Relaxed structures from a DFT study of the intrinsic stacking fault on (111) in a random zinc-blende Al0.5In0.5As alloy

They can include metastable forms and reference structures, such as a clean host or a free molecule. Learned potentials proposed many of the starting structures, and made any amorphous part.

The alloy (36 Al, 72 As and 36 In atoms), relaxed in r2SCAN:
144
Lattice="12.4904 -7.2114 0 0 14.4227 0 -2.0817 1.2019 20.4181" pbc="T T T"
Al 2.188 -1.154 0.441
Al 6.195 -1.153 0.419
Al 8.219 2.43 0.431
In 2.164 5.983 0.425
Al 6.223 5.956 0.425
In 10.37 5.984 0.387
In -0.034 9.647 0.409
In 4.234 9.613 0.406
In 10.333 -1.207 0.469
In 0.033 2.379 0.506
Al 4.242 2.361 0.473
Al 8.286 9.634 0.452
As 8.418 -4.753 2.924
As 2.256 -1.103 2.915
As 6.193 -1.08 2.917
As 8.176 2.37 2.929
As 6.14 5.891 2.92
As 4.177 2.396 2.993
As 10.444 6.018 2.994
As 4.185 9.442 3.034
As -0.022 9.609 3.023
As 10.251 -1.235 3.102
As 0.036 2.586 3.13
As 2.182 5.924 3.067
In 6.25 -3.56 3.824
Al 10.396 -3.588 3.829
Al 8.228 0.032 3.778
Al 6.205 3.576 3.832
Al 4.188 7.113 3.828
In 8.27 7.19 3.816
In 0.08 0.056 3.87
Al 4.21 0.067 3.852
Al 2.169 3.593 3.864
In 10.312 3.583 3.899
In -0.009 7.14 3.868
In 2.12 10.859 3.862
As 10.374 -3.652 6.276
As 8.178 0.097 6.253
As 2.244 3.516 6.348
As 6.285 3.608 6.346
As 4.165 7.062 6.288
As 4.19 0.038 6.373
As 8.324 7.086 6.443
As 6.091 10.878 6.44
As 0.146 -0.031 6.493
As 10.387 3.757 6.518
As -0.033 7.203 6.465
As 2.058 10.971 6.494
In 8.296 -2.358 7.225
Al 4.119 -2.308 7.222
Al 2.154 1.195 7.211
Al 6.22 1.258 7.174
In 0.047 4.707 7.241
Al 4.235 4.759 7.163
In 2.123 8.44 7.237
In 10.317 1.244 7.282
Al 8.289 4.792 7.303
In 6.214 8.386 7.266
In 10.436 8.364 7.335
Al -0.018 12.069 7.27
As 4.304 4.909 9.627
As 4.163 -2.374 9.675
As 1.991 1.298 9.674
As 6.375 1.279 9.661
As -0.168 12.088 9.716
As 8.327 4.822 9.812
As 8.453 -2.503 9.852
As 10.273 1.11 9.905
As -0.094 4.702 9.877
As 2.068 8.413 9.85
As 6.379 8.372 9.885
As 10.408 8.397 9.994
In 4.189 2.448 10.55
In 6.306 -1.185 10.604
Al 10.411 -1.247 10.641
Al 8.332 2.458 10.617
Al 6.284 6.02 10.6
In 2.018 13.247 10.603
Al 8.358 -4.826 10.691
Al -0.006 2.37 10.672
In 2.102 5.931 10.661
Al 10.36 6.011 10.669
In 4.213 9.621 10.716
In -0.08 9.652 10.694
As 10.465 -1.2 13.077
As 0.155 2.301 13.144
As 8.417 2.517 13.089
As 6.11 6.097 13.06
As 8.194 9.677 13.149
As 6.218 -1.303 13.23
As 4.094 2.412 13.177
As 10.502 5.967 13.162
As 1.975 13.103 13.236
As 2.188 5.904 13.295
As 0.011 9.756 13.33
As 4.115 9.599 13.354
In 10.451 -3.661 13.956
In 8.35 0.038 14.006
In 6.23 3.665 14.019
In 8.309 7.191 14.001
Al 0.032 14.393 13.994
In 4.09 -0.044 14.082
Al 2.12 3.549 14.063
Al 10.413 3.648 14.059
In 0.056 7.241 14.073
Al 4.14 7.199 14.054
Al 2.093 10.807 14.127
Al 6.174 10.798 14.053
As 0.149 0.053 16.458
As 2.23 3.501 16.544
As 4.033 7.1 16.531
As 6.129 10.87 16.512
As 10.439 -3.599 16.566
As 8.421 0.113 16.629
As 10.286 3.585 16.552
As 6.206 3.745 16.642
As 8.303 7.096 16.639
As 2.199 10.746 16.606
As 4.074 -0.073 16.706
As 0.007 7.345 16.699
In 8.295 -2.382 17.425
Al 10.427 1.262 17.443
In 0.108 4.806 17.442
Al 8.279 4.772 17.443
Al 2.118 8.4 17.406
In 10.469 8.365 17.436
In 0.013 12.016 17.391
Al 2.109 1.197 17.46
In 6.209 1.257 17.487
Al 4.137 4.8 17.457
In 6.146 8.396 17.455
Al 4.158 12.012 17.477
As 10.414 1.172 19.911
As 8.153 4.716 19.912
As 2.225 8.362 19.876
As 8.237 -2.499 20.043
As 4.286 -2.291 19.974
As 2.1 1.231 19.971
As 4.13 4.812 19.977
As 0.029 12.155 20.027
As 6.097 1.293 20.109
As 0.155 4.693 20.059
As 6.099 8.481 20.098
As -1.956 15.528 20.061

The alloy (36 Al, 72 As and 36 In atoms), relaxed in r2SCAN:
144
Lattice="12.4904 -7.2114 0 0 14.4227 0 0 -2.4038 20.42" pbc="T T T"
Al 8.314 2.391 0.422
In 12.443 2.403 0.381
In 6.283 6.006 0.418
Al 10.388 6.003 0.435
In 2.064 6.076 0.374
Al 4.266 9.65 0.394
In 12.382 -4.829 0.489
Al 8.283 -4.736 0.469
In 2.136 -1.216 0.481
Al 6.274 -1.243 0.451
Al 10.324 -1.186 0.471
In 4.261 2.329 0.454
As 8.232 2.312 2.919
As 10.509 6.051 2.912
As 4.332 9.705 2.88
As 8.276 -4.671 2.953
As 6.235 -1.208 2.977
As 10.273 -1.245 2.959
As 6.248 5.838 3.043
As 2.065 6.018 2.997
As 0.031 9.634 2.986
As 12.32 -4.85 3.12
As 2.129 -1.017 3.109
As 4.278 2.298 3.087
Al 12.483 -7.206 3.825
Al 10.314 -3.575 3.815
Al 6.273 -3.535 3.846
Al 8.279 -0.023 3.807
In 2.075 3.54 3.834
Al 6.274 3.51 3.838
In 10.359 3.59 3.836
In 8.334 7.248 3.806
Al 4.248 -0.023 3.887
In 12.407 -0.015 3.898
In 4.193 7.261 3.871
In 2.168 10.875 3.851
As 12.463 -7.266 6.272
As 10.26 -3.51 6.279
As 8.36 0.004 6.33
As 6.246 3.456 6.296
As 6.264 -3.567 6.368
As 4.323 -0.095 6.364
As 2.051 3.599 6.44
As 8.175 7.268 6.428
As 12.472 0.153 6.518
As 10.41 3.48 6.456
As 4.139 7.365 6.498
As 2.231 10.784 6.48
In 10.381 -5.974 7.22
Al 4.232 -2.414 7.22
Al 8.294 -2.343 7.172
In 2.128 1.108 7.242
Al 6.316 1.152 7.166
In 4.2 4.831 7.239
Al 6.203 8.508 7.215
In 12.409 -2.361 7.279
Al 10.366 1.182 7.298
In 8.295 4.781 7.269
Al 2.064 8.466 7.27
In 0.036 11.967 7.339
As 6.378 1.306 9.631
As 4.07 -2.304 9.683
As 8.449 -2.32 9.659
As 6.24 8.445 9.667
As 1.915 8.486 9.714
As 10.541 -6.108 9.846
As 10.403 1.219 9.808
As 12.356 -2.495 9.901
As 1.992 1.099 9.88
As 4.145 4.812 9.853
As 8.461 4.766 9.886
As 0.001 12.003 9.997
In 8.388 -4.792 10.584
In 6.267 -1.152 10.563
Al 10.414 -1.146 10.606
Al 0.007 2.359 10.64
Al 8.358 2.412 10.602
In 4.099 9.645 10.604
Al 2.073 -1.234 10.683
In 4.183 2.333 10.678
Al 12.442 2.403 10.665
In 1.996 6.049 10.698
In 6.297 6.016 10.71
Al 10.44 5.994 10.687
As 10.509 -1.094 13.075
As 0.067 2.401 13.077
As 8.177 2.479 13.064
As 10.276 6.068 13.143
As 8.306 -4.921 13.206
As 2.232 -1.308 13.159
As 6.179 -1.191 13.192
As 4.06 9.503 13.236
As 0.097 9.564 13.156
As 4.27 2.302 13.317
As 6.205 5.992 13.347
As 2.089 6.15 13.333
In 10.431 -3.576 13.973
In 0.033 -0.056 13.967
In 8.333 0.046 14.024
In 10.386 3.573 13.961
Al 2.109 10.78 14.007
In 6.191 -3.657 14.069
Al 4.195 -0.058 14.077
In 2.136 3.641 14.096
Al 6.221 3.603 14.081
Al 4.18 7.202 14.1
Al 8.261 7.19 14.055
Al 0 7.252 14.07
As 8.219 7.268 16.519
As 2.215 10.858 16.479
As 10.497 -3.496 16.587
As 4.299 -0.106 16.557
As 0.003 0.009 16.58
As 12.361 -0.015 16.571
As 8.321 0.118 16.649
As 6.119 3.521 16.571
As 10.375 3.476 16.586
As 4.29 7.146 16.563
As 6.188 -3.693 16.69
As 2.079 3.755 16.727
Al 4.215 -2.441 17.42
Al 12.469 -2.346 17.447
In 2.163 1.204 17.449
Al 6.246 1.185 17.403
Al 4.186 4.835 17.426
In 2.113 8.383 17.392
In 0.019 11.96 17.417
In 10.363 -5.959 17.456
In 8.312 -2.37 17.518
Al 10.368 1.194 17.479
In 8.273 4.799 17.47
Al 6.235 8.392 17.469
As 4.299 -2.512 19.899
As 12.307 -2.471 19.914
As 6.36 1.151 19.878
As 4.21 4.946 19.906
As 10.272 1.27 19.973
As 12.412 4.708 20.037
As 2.2 8.328 20.028
As 6.279 8.43 19.976
As 10.254 -5.914 20.088
As 2.093 1.151 20.066
As 8.443 4.934 20.112
As 8.3 -2.394 20.158

The alloy (36 Al, 72 As and 36 In atoms), relaxed in r2SCAN:
144
Lattice="12.4904 -7.2114 0 0 14.4227 0 2.0817 1.2019 20.4204" pbc="T T T"
Al 6.303 -1.169 0.394
Al 12.376 2.404 0.44
In 6.3 5.938 0.441
In 1.986 6.026 0.417
In 4.15 9.637 0.375
In 2.063 13.23 0.396
Al 12.466 -4.796 0.476
Al 10.404 -1.12 0.468
In 4.22 2.374 0.46
Al 8.373 2.401 0.457
Al 10.404 5.95 0.451
In 8.361 9.637 0.463
As 12.591 -4.76 2.944
As 6.395 -1.116 2.88
As 12.334 2.353 2.936
As 10.316 5.891 2.941
As 10.379 -1.062 2.952
As 8.322 2.42 2.981
As 4.155 9.601 2.996
As 2.135 13.239 3
As 4.213 2.577 3.093
As 6.335 5.906 3.077
As 1.916 5.982 3.063
As 8.333 9.454 3.08
In 10.421 -3.556 3.829
Al 12.408 0.034 3.811
Al 8.356 0.074 3.817
Al 2.085 3.627 3.806
Al 10.363 3.573 3.835
Al 8.346 7.107 3.826
In 12.448 7.186 3.832
In 4.254 0.062 3.88
Al 6.323 3.587 3.881
In 4.145 7.136 3.853
In 1.995 10.787 3.868
In 6.266 10.867 3.883
As 12.351 0.098 6.275
As 2.062 3.565 6.257
As 10.447 3.604 6.347
As 8.327 7.057 6.287
As 10.258 -3.543 6.447
As 8.347 0.038 6.35
As 6.406 3.51 6.361
As 4.314 -0.027 6.501
As 12.491 7.087 6.454
As 4.132 7.203 6.454
As 2.064 10.97 6.496
As 6.219 10.973 6.507
In 12.47 -2.365 7.22
Al 8.283 -2.303 7.222
Al 6.322 1.192 7.222
Al 10.377 1.253 7.168
In 4.214 4.711 7.248
Al 8.398 4.756 7.166
In 6.287 8.437 7.237
In 2.113 1.162 7.332
Al 12.456 4.788 7.297
In 10.373 8.385 7.265
In 2.001 8.464 7.281
Al 4.142 12.07 7.269
As 8.459 4.909 9.63
As 8.317 -2.37 9.678
As 6.156 1.296 9.686
As 10.527 1.275 9.656
As 3.994 12.086 9.713
As 12.62 -2.506 9.846
As 12.487 4.82 9.806
As 4.071 4.699 9.882
As 1.947 8.321 9.9
As 6.233 8.415 9.853
As 10.537 8.37 9.884
As 2.08 1.188 9.991
In 6.173 -1.175 10.619
In 10.47 -1.191 10.595
In 8.352 2.453 10.563
Al 12.49 2.453 10.598
Al 2.085 5.964 10.636
Al 10.441 6.016 10.598
Al 12.517 -4.827 10.685
Al 4.157 2.365 10.681
In 6.262 5.935 10.673
In 4.083 9.65 10.693
In 8.379 9.625 10.725
Al 2.035 13.221 10.656
As 12.355 -4.753 13.141
As 12.584 2.506 13.064
As 2.146 6.008 13.07
As 10.268 6.092 13.06
As 2.19 13.172 13.144
As 10.394 -1.308 13.22
As 4.321 2.296 13.157
As 8.265 2.43 13.192
As 6.139 -1.31 13.257
As 6.346 5.912 13.309
As 4.176 9.756 13.327
As 8.291 9.608 13.367
In 2.116 3.546 13.943
Al 4.186 -0.031 14.029
In 12.522 0.032 13.992
In 10.422 3.662 14.025
In 12.485 7.174 13.96
Al 2.078 10.854 14.034
Al 10.356 -3.619 14.076
In 8.274 -0.036 14.064
Al 6.278 3.556 14.078
In 4.209 7.247 14.09
Al 8.302 7.205 14.065
Al 6.256 10.808 14.126
As 10.323 -3.546 16.548
As 4.276 0.047 16.51
As 2.086 3.607 16.548
As 8.19 7.106 16.545
As 1.932 10.789 16.517
As 12.593 0.108 16.611
As 6.377 3.509 16.561
As 12.485 7.063 16.585
As 6.35 10.743 16.6
As 8.268 -0.066 16.682
As 10.413 3.736 16.651
As 4.14 7.356 16.72
Al 8.314 -2.408 17.439
Al 6.289 1.177 17.426
In 4.228 4.809 17.439
Al 8.334 4.783 17.413
Al 6.257 8.4 17.417
In 10.355 8.367 17.403
In 4.136 11.975 17.379
In 12.487 -2.353 17.492
In 2.084 1.168 17.47
In 10.405 1.25 17.507
Al 12.473 4.783 17.49
Al 2.065 8.5 17.466
As 8.36 -2.28 19.917
As 6.352 1.122 19.908
As 8.463 4.701 19.892
As 6.263 8.367 19.89
As 14.421 1.311 19.953
As 12.469 4.811 20.001
As 10.532 8.366 20.02
As 3.979 11.943 20.009
As 14.433 -5.941 20.107
As 12.604 -2.274 20.134
As 10.436 1.233 20.141
As 4.083 4.712 20.054

The alloy (36 Al, 72 As and 36 In atoms), relaxed in r2SCAN:
144
Lattice="12.4904 -7.2114 0 0 14.4227 0 0 -2.4038 20.42" pbc="T T T"
In 2.073 8.449 0.343
In 12.377 -2.374 0.42
Al 4.268 -2.336 0.402
Al 6.281 1.172 0.435
Al 10.328 1.197 0.402
Al 8.323 4.728 0.389
In 4.259 4.795 0.411
In 12.439 4.815 0.425
In 6.282 8.486 0.413
Al 10.377 -6.012 0.485
Al 8.27 -2.392 0.486
In 2.125 1.132 0.475
As 4.332 -2.322 2.91
As 10.26 1.127 2.872
As 8.195 4.751 2.873
As 10.527 -5.944 2.967
As 12.378 -2.471 3.047
As 8.311 -2.393 2.992
As 6.241 1.178 2.951
As 4.278 4.755 3.04
As 12.457 4.9 3.045
As 2.049 8.413 2.961
As 6.247 8.615 3.032
As 2.143 1.006 3.101
Al 10.34 -3.604 3.808
Al 0.007 0.007 3.825
Al 4.256 -0.035 3.84
Al 8.284 -0.022 3.803
In 2.086 3.532 3.832
Al 6.261 3.523 3.791
In 10.342 3.564 3.837
In 8.338 7.231 3.798
In 2.159 10.886 3.834
Al 6.282 -3.508 3.879
In 12.403 0.009 3.889
In 4.188 7.246 3.905
As 12.466 -7.243 6.28
As 10.261 -3.531 6.282
As 4.326 -0.093 6.335
As 8.372 -0.002 6.334
As 6.243 3.449 6.265
As 6.267 -3.559 6.399
As 2.05 3.605 6.444
As 8.171 7.242 6.428
As 12.474 0.168 6.514
As 10.414 3.471 6.461
As 4.136 7.354 6.531
As 2.233 10.803 6.473
Al 6.319 1.149 7.147
In 10.369 -5.988 7.236
Al 4.231 -2.402 7.222
Al 8.304 -2.348 7.181
In 2.139 1.115 7.243
In 4.208 4.817 7.248
Al 6.208 8.501 7.218
In 12.404 -2.356 7.27
Al 10.37 1.178 7.309
In 8.29 4.76 7.27
Al 2.065 8.48 7.267
In 0.036 11.98 7.332
As 6.378 1.306 9.616
As 4.069 -2.3 9.683
As 8.456 -2.324 9.67
As 6.246 8.442 9.674
As 1.916 8.492 9.711
As 10.408 1.213 9.818
As 10.534 -6.114 9.858
As 12.358 -2.49 9.893
As 1.994 1.1 9.879
As 4.15 4.802 9.859
As 8.458 4.757 9.887
As 0 12.006 9.992
In 8.388 -4.792 10.605
Al 10.417 -1.15 10.62
In 6.27 -1.149 10.555
Al 0.005 2.363 10.629
Al 8.358 2.404 10.601
In 4.1 9.647 10.604
Al 2.072 -1.231 10.68
In 4.187 2.325 10.682
Al 12.445 2.408 10.664
In 6.297 6.014 10.717
Al 10.436 5.987 10.692
In 2.002 6.051 10.685
As 10.511 -1.095 13.09
As 0.06 2.413 13.064
As 8.183 2.478 13.063
As 10.272 6.063 13.149
As 8.305 -4.918 13.229
As 2.232 -1.294 13.155
As 6.177 -1.177 13.185
As 4.057 9.51 13.238
As 0.104 9.576 13.153
As 4.267 2.307 13.319
As 2.095 6.157 13.32
As 6.2 5.99 13.354
In 10.434 -3.577 14.003
In 0.03 -0.043 13.951
In 8.331 0.047 14.031
In 10.391 3.568 13.973
Al 2.111 10.798 14.008
In 6.183 -3.64 14.062
Al 4.196 -0.05 14.081
In 2.128 3.647 14.083
Al 6.226 3.594 14.078
Al 4.177 7.207 14.107
Al 8.257 7.184 14.063
Al 0.011 7.261 14.056
As 8.206 7.24 16.529
As 2.21 10.887 16.482
As 10.503 -3.513 16.624
As 4.296 -0.096 16.566
As -0.001 0.026 16.558
As 12.383 -0.008 16.55
As 6.128 3.495 16.564
As 10.388 3.453 16.601
As 4.279 7.144 16.577
As 6.168 -3.675 16.68
As 8.32 0.106 16.657
As 2.068 3.755 16.712
Al 4.206 -2.417 17.442
Al 12.478 -2.322 17.44
In 2.157 1.215 17.442
Al 6.248 1.169 17.431
Al 4.189 4.807 17.387
In 2.113 8.417 17.388
Al 6.228 8.411 17.439
In 0.009 11.99 17.408
In 10.347 -5.991 17.463
In 8.304 -2.384 17.51
Al 10.385 1.156 17.469
In 8.276 4.761 17.469
As 4.209 4.821 19.84
As 6.271 -5.874 19.918
As 4.295 -2.427 19.931
As 12.339 -2.301 19.9
As 6.363 1.086 19.916
As 10.313 1.113 19.953
As 2.069 1.203 20.05
As 12.377 4.893 20.02
As 2.213 8.563 20.016
As 10.211 -6.085 20.091
As 8.315 -2.442 20.142
As 8.421 4.707 20.109

The alloy (36 Al, 72 As and 36 In atoms), relaxed in r2SCAN:
144
Lattice="12.4904 -7.2114 0 0 14.4227 0 2.0817 1.2019 20.4206" pbc="T T T"
Al 4.231 -2.348 0.346
Al 8.28 -2.357 0.44
In 12.415 -2.358 0.446
In 2.116 1.172 0.439
Al 6.314 1.198 0.416
Al 8.347 4.726 0.428
In 4.25 4.767 0.43
In 12.417 4.787 0.411
In 2.059 8.439 0.384
In 6.302 8.445 0.422
Al 10.353 1.22 0.465
Al 10.341 8.388 0.46
As 4.136 12.037 2.817
As 8.319 -2.218 2.907
As 6.388 1.281 2.916
As 8.335 4.757 2.949
As 10.274 8.369 2.929
As 10.412 1.219 2.977
As 12.327 4.717 3.024
As 1.98 8.323 3.015
As 6.337 8.356 3.048
As 12.604 -2.325 3.083
As 2.064 1.298 3.054
As 4.233 4.629 3.067
In 10.386 -3.568 3.816
In 4.236 0.043 3.837
Al 12.429 0.024 3.836
Al 8.363 0.078 3.818
Al 2.113 3.618 3.832
Al 6.331 3.572 3.832
Al 8.331 7.117 3.784
In 6.256 10.871 3.85
Al 10.346 3.558 3.862
In 4.16 7.131 3.856
In 12.433 7.189 3.864
In 2.045 10.809 3.854
As 12.348 0.095 6.303
As 6.403 3.511 6.33
As 2.067 3.572 6.288
As 8.319 7.047 6.261
As 10.239 -3.564 6.441
As 8.351 0.037 6.357
As 10.44 3.596 6.375
As 4.314 -0.026 6.471
As 12.498 7.088 6.484
As 4.129 7.206 6.461
As 2.087 10.985 6.489
As 6.216 10.968 6.487
In 12.453 -2.376 7.226
Al 8.276 -2.309 7.215
Al 6.318 1.195 7.202
Al 10.374 1.249 7.193
Al 8.388 4.754 7.161
In 6.29 8.435 7.23
In 2.126 1.164 7.343
In 4.224 4.716 7.257
Al 12.464 4.782 7.298
In 10.361 8.37 7.268
In 2.003 8.475 7.282
Al 4.155 12.08 7.27
As 8.454 4.912 9.627
As 8.318 -2.371 9.672
As 6.151 1.303 9.669
As 10.529 1.274 9.677
As 4.004 12.098 9.712
As 12.494 4.815 9.81
As 6.234 8.417 9.846
As 12.614 -2.507 9.853
As 4.077 4.706 9.889
As 1.951 8.33 9.901
As 10.536 8.366 9.885
As 2.086 1.19 10
In 6.181 -1.165 10.615
In 10.465 -1.194 10.609
In 8.345 2.453 10.556
Al 12.495 2.453 10.617
Al 2.083 5.968 10.63
Al 10.442 6.011 10.595
Al 12.517 -4.83 10.688
Al 4.159 2.373 10.683
In 6.265 5.941 10.681
In 8.378 9.624 10.718
In 4.088 9.66 10.686
Al 2.039 13.223 10.662
As 12.349 -4.758 13.146
As 12.586 2.504 13.086
As 2.14 6.012 13.065
As 10.262 6.085 13.056
As 10.382 -1.317 13.234
As 4.316 2.307 13.159
As 8.254 2.418 13.185
As 2.189 13.177 13.15
As 6.139 -1.308 13.251
As 6.342 5.913 13.317
As 4.176 9.765 13.318
As 8.282 9.597 13.357
In 2.107 3.554 13.948
Al 4.192 -0.02 14.018
In 12.515 0.022 14.002
In 10.406 3.654 14.016
In 12.475 7.169 13.965
Al 2.086 10.862 14.047
Al 10.341 -3.634 14.073
In 8.265 -0.039 14.084
Al 6.281 3.555 14.081
Al 8.301 7.2 14.071
In 4.206 7.258 14.079
Al 6.26 10.809 14.116
As 10.299 -3.572 16.542
As 4.298 0.071 16.494
As 1.963 10.807 16.538
As 12.591 0.089 16.624
As 6.388 3.516 16.565
As 2.084 3.626 16.556
As 10.396 3.725 16.639
As 8.197 7.107 16.556
As 12.48 7.059 16.592
As 6.365 10.75 16.586
As 8.262 -0.067 16.705
As 4.147 7.38 16.706
In 2.095 1.17 17.426
In 4.242 4.837 17.399
Al 8.335 4.791 17.434
Al 6.265 8.415 17.41
In 10.356 8.355 17.438
Al 2.063 8.501 17.446
In 4.183 12.011 17.371
Al 8.315 -2.413 17.457
In 12.446 -2.384 17.486
Al 6.294 1.197 17.452
In 10.405 1.243 17.503
Al 12.458 4.761 17.456
As 8.354 -2.288 19.941
As 6.384 1.193 19.945
As 14.414 1.311 19.911
As 8.459 4.716 19.924
As 12.38 4.706 19.938
As 6.28 8.415 19.874
As 14.454 -5.938 20.044
As 4.151 4.827 19.995
As 4.268 12.142 19.993
As 12.32 -2.473 20.121
As 10.43 1.197 20.131
As 10.5 8.284 20.065

The alloy (36 Al, 72 As and 36 In atoms), relaxed in r2SCAN:
144
Lattice="12.4904 -7.2114 0 0 14.4227 0 -2.0817 1.2019 20.4206" pbc="T T T"
In 12.416 -2.4 0.443
Al 4.236 -2.309 0.377
Al 6.268 1.191 0.438
Al 10.338 1.203 0.419
Al 8.312 4.719 0.371
In 12.433 4.803 0.395
In 2.102 8.44 0.391
In 6.268 8.439 0.42
Al 10.361 8.411 0.449
Al 8.296 -2.384 0.466
In 2.144 1.175 0.475
In 4.243 4.788 0.455
As 8.163 4.713 2.849
As 10.382 -5.909 2.916
As 4.177 -2.195 2.864
As 10.31 1.128 2.895
As 8.43 -2.341 2.95
As 6.232 1.226 2.959
As 2.187 8.339 3.025
As 6.107 8.383 3.042
As -0.045 12.015 3.002
As 2.243 1.27 3.102
As 0.053 4.634 3.079
As 4.185 4.783 3.105
Al 8.277 0.015 3.745
Al 10.412 -3.606 3.786
In 6.231 -3.533 3.821
In -0.02 7.152 3.827
In 8.299 7.163 3.811
In 2.14 10.853 3.846
In 0.026 0.066 3.867
Al 4.232 0.062 3.877
Al 2.156 3.593 3.89
Al 6.224 3.567 3.851
In 10.306 3.577 3.861
Al 4.161 7.139 3.86
As 8.195 0.085 6.234
As 10.379 -3.654 6.25
As 4.144 7.064 6.32
As 4.203 0.031 6.399
As 2.229 3.526 6.376
As 6.296 3.597 6.368
As 8.346 7.067 6.444
As -0.042 7.218 6.438
As 6.085 10.873 6.444
As 0.129 -0.011 6.495
As 10.391 3.758 6.49
As 2.07 10.974 6.487
In 8.3 -2.367 7.212
Al 4.123 -2.313 7.243
Al 2.152 1.196 7.211
Al 6.24 1.243 7.18
In 0.031 4.727 7.244
Al 4.235 4.755 7.171
In 6.223 8.373 7.25
Al -0.015 12.076 7.245
In 10.316 1.25 7.275
Al 8.301 4.779 7.313
In 2.107 8.449 7.253
In 10.43 8.378 7.352
As 4.302 4.904 9.635
As 4.158 -2.377 9.693
As 1.99 1.297 9.676
As 6.381 1.27 9.669
As -0.166 12.091 9.695
As 8.454 -2.507 9.841
As 8.331 4.818 9.819
As 10.274 1.114 9.896
As -0.097 4.708 9.879
As 2.06 8.415 9.862
As 6.382 8.364 9.873
As 10.405 8.402 10.005
In 6.31 -1.194 10.61
Al 10.406 -1.243 10.633
In 4.192 2.442 10.553
Al 8.335 2.453 10.622
Al 6.283 6.013 10.602
In 2.01 13.249 10.611
Al -0.006 2.373 10.674
In 2.101 5.932 10.67
Al 10.368 6.009 10.662
In 4.219 9.612 10.714
Al 8.35 9.596 10.692
In -0.085 9.661 10.691
As 10.464 -1.198 13.066
As 0.155 2.304 13.148
As 8.429 2.509 13.092
As 6.108 6.085 13.064
As 8.187 9.669 13.15
As 6.231 -1.315 13.237
As 4.101 2.414 13.182
As 10.518 5.963 13.153
As 1.976 13.112 13.245
As 2.185 5.911 13.307
As 0.014 9.764 13.323
As 4.123 9.592 13.353
In 10.441 -3.657 13.943
In 8.356 0.032 14.015
In 6.246 3.653 14.027
In 8.317 7.175 13.974
Al 0.029 14.4 14.013
In 4.106 -0.045 14.075
Al 2.12 3.552 14.063
Al 10.418 3.65 14.06
Al 4.144 7.196 14.069
In 0.045 7.252 14.07
Al 2.101 10.809 14.112
Al 6.174 10.789 14.073
As 10.411 -3.581 16.549
As 0.125 0.068 16.487
As 2.216 3.511 16.543
As 6.122 10.856 16.541
As 8.421 0.108 16.638
As 10.295 3.594 16.555
As 4.039 7.102 16.552
As 8.314 7.067 16.604
As 2.202 10.749 16.583
As 4.088 -0.073 16.697
As 6.228 3.721 16.653
As -0.022 7.371 16.697
Al 2.122 1.196 17.43
In 0.082 4.831 17.401
Al 4.154 4.781 17.426
Al 2.1 8.407 17.38
In 10.425 8.391 17.429
In 0.029 12.012 17.383
In 8.277 -2.377 17.454
In 6.218 1.236 17.52
Al 10.399 1.286 17.468
Al 8.297 4.765 17.461
In 6.188 8.367 17.452
Al 4.144 12.013 17.475
As 2.118 8.402 19.83
As 2.21 1.197 19.914
As 10.275 1.298 19.943
As 4.26 4.701 19.914
As 8.222 4.712 19.939
As 10.312 -5.917 20.048
As 4.184 -2.282 19.969
As 0.004 4.82 20
As 0.127 12.148 20.007
As 8.155 -2.471 20.078
As 6.336 8.301 20.087
As 6.231 1.182 20.152
